Relaxed surfaces of PrCd3 (Fm-3m)

Miller indices refer to the conventional cell with roughly a = 7.2 Å. A slab's termination, or an adsorbate's site, needn't be the most stable one. Unless it was free, the lattice is the bulk crystal's, which may come from another functional.

A (110) slab (18 Cd and 6 Pr atoms), relaxed in r2SCAN:
24
Lattice="5.1515 0 0 0 7.2853 0 0 0 28.4388" pbc="T T F"
Cd 2.576 1.965 7.321
Cd 2.576 5.32 7.321
Pr 0 0 7.856
Cd 0 3.643 7.907
Pr 2.576 3.643 10.1
Cd 2.576 0 10.269
Cd 0 1.781 10.446
Cd 0 5.504 10.446
Cd 2.576 1.842 12.759
Cd 2.576 5.443 12.759
Cd 0 3.643 12.929
Pr 0 0 13.075
Pr 2.576 3.643 15.364
Cd 2.576 0 15.51
Cd 0 1.801 15.68
Cd 0 5.485 15.68
Cd 2.576 1.862 17.993
Cd 2.576 5.424 17.993
Cd 0 3.643 18.169
Pr 0 0 18.339
Cd 2.576 0 20.532
Pr 2.576 3.643 20.583
Cd 0 1.678 21.118
Cd 0 5.608 21.118

A (331) slab (42 Cd and 14 Pr atoms), relaxed in r2SCAN:
56
Lattice="5.1515 0 0 0 22.455 0 0 0 27.2596" pbc="T T F"
Cd 2.576 1.795 7.911
Cd 0 3.335 8.071
Cd 0 12.802 8.508
Cd 0 9.128 8.634
Pr 0 0.067 8.713
Cd 2.576 20.597 8.678
Pr 2.576 11.03 8.799
Cd 0 6.126 9.055
Cd 2.576 17.446 9.289
Cd 2.576 7.683 9.612
Cd 0 19.053 9.569
Pr 2.576 4.243 10.102
Pr 0 15.577 10.172
Cd 2.576 13.671 10.568
Cd 0 2.436 10.841
Cd 2.576 0.631 11.149
Cd 0 11.728 11.337
Cd 0 21.326 11.598
Pr 0 8.198 11.714
Cd 2.576 9.972 11.722
Pr 2.576 19.522 11.757
Cd 2.576 6.434 12.48
Cd 0 17.723 12.496
Cd 2.576 16.024 12.698
Cd 0 4.755 12.815
Cd 0 14.352 13.147
Cd 2.576 3.058 13.161
Pr 0 1.182 13.63
Pr 2.576 12.409 13.63
Cd 0 10.467 14.113
Cd 2.576 21.76 14.099
Cd 0 20.064 14.444
Cd 2.576 8.794 14.562
Cd 0 7.096 14.764
Cd 2.576 18.385 14.779
Pr 2.576 5.296 15.502
Cd 2.576 14.846 15.538
Pr 0 16.62 15.545
Cd 0 3.492 15.662
Cd 0 13.09 15.922
Cd 2.576 1.733 16.111
Cd 0 22.382 16.418
Cd 2.576 11.147 16.692
Pr 0 9.242 17.088
Pr 2.576 20.576 17.158
Cd 2.576 17.135 17.648
Cd 0 5.766 17.691
Cd 2.576 7.373 17.971
Cd 0 18.692 18.204
Pr 0 2.296 18.546
Pr 2.576 13.789 18.46
Cd 2.576 4.222 18.581
Cd 0 15.691 18.626
Cd 0 12.017 18.751
Cd 0 21.484 19.189
Cd 2.576 0.569 19.349

A (311) slab (42 Cd and 14 Pr atoms), relaxed in r2SCAN:
56
Lattice="5.1515 0 0 0 17.0857 0 0 0 30.9363" pbc="T T F"
Pr 0 0.214 8.051
Cd 2.576 6.336 8.396
Cd 0 14.049 8.466
Cd 0 7.807 8.893
Cd 2.576 2.156 9.032
Cd 0 10.921 9.077
Cd 2.576 15.963 9.282
Pr 0 4.639 9.696
Cd 2.576 9.47 9.691
Pr 2.576 12.797 9.929
Cd 0 1.696 10.714
Cd 0 15.526 11.121
Cd 2.576 6.921 11.308
Cd 2.576 3.852 11.589
Cd 0 12.399 11.745
Pr 0 9.208 11.925
Pr 2.576 0.635 12.171
Cd 0 6.067 12.618
Cd 2.576 14.571 12.6
Cd 0 3.12 13.341
Cd 2.576 11.595 13.286
Cd 0 0.001 13.806
Cd 2.576 8.57 13.782
Pr 2.576 5.434 14.408
Pr 0 14.012 14.418
Cd 0 10.801 14.784
Cd 2.576 2.319 14.876
Cd 0 7.766 15.468
Cd 2.576 16.309 15.468
Cd 2.576 13.213 16.06
Cd 0 4.731 16.152
Pr 0 1.521 16.519
Pr 2.576 10.099 16.528
Cd 0 15.532 17.131
Cd 2.576 6.962 17.154
Cd 0 12.412 17.596
Cd 2.576 3.937 17.651
Cd 2.576 0.962 18.336
Cd 0 9.466 18.318
Pr 2.576 14.898 18.765
Pr 0 6.325 19.012
Cd 0 3.133 19.191
Cd 2.576 11.681 19.347
Cd 2.576 8.612 19.628
Cd 0 0.006 19.815
Cd 0 13.836 20.223
Pr 2.576 2.735 21.008
Cd 2.576 6.062 21.246
Pr 0 10.894 21.24
Cd 2.576 16.655 21.654
Cd 0 4.612 21.86
Cd 2.576 13.376 21.905
Cd 0 7.726 22.043
Cd 0 1.484 22.47
Cd 2.576 9.196 22.54
Pr 0 15.319 22.885

A (211) slab (21 Cd and 7 Pr atoms), relaxed in r2SCAN:
28
Lattice="5.1515 0 0 0 12.6186 0 0 0 24.4827" pbc="T T F"
Cd 0 3.302 7.454
Pr 0 0.113 7.946
Cd 0 9.504 7.946
Cd 0 6.41 8.073
Cd 2.576 4.871 8.452
Cd 2.576 11.312 9.106
Pr 2.576 8.113 9.206
Cd 2.576 1.949 9.357
Pr 0 4.211 10.455
Cd 0 10.519 10.815
Cd 0 1.097 10.85
Cd 0 7.413 10.997
Pr 2.576 0 12.241
Cd 2.576 3.24 12.249
Cd 2.576 6.309 12.241
Cd 2.576 9.379 12.233
Cd 0 5.205 13.486
Cd 0 11.522 13.632
Cd 0 2.1 13.668
Pr 0 8.408 14.028
Cd 2.576 10.669 15.126
Pr 2.576 4.505 15.277
Cd 2.576 1.307 15.376
Cd 2.576 7.748 16.031
Cd 0 6.209 16.41
Cd 0 3.114 16.536
Pr 0 12.506 16.536
Cd 0 9.317 17.029
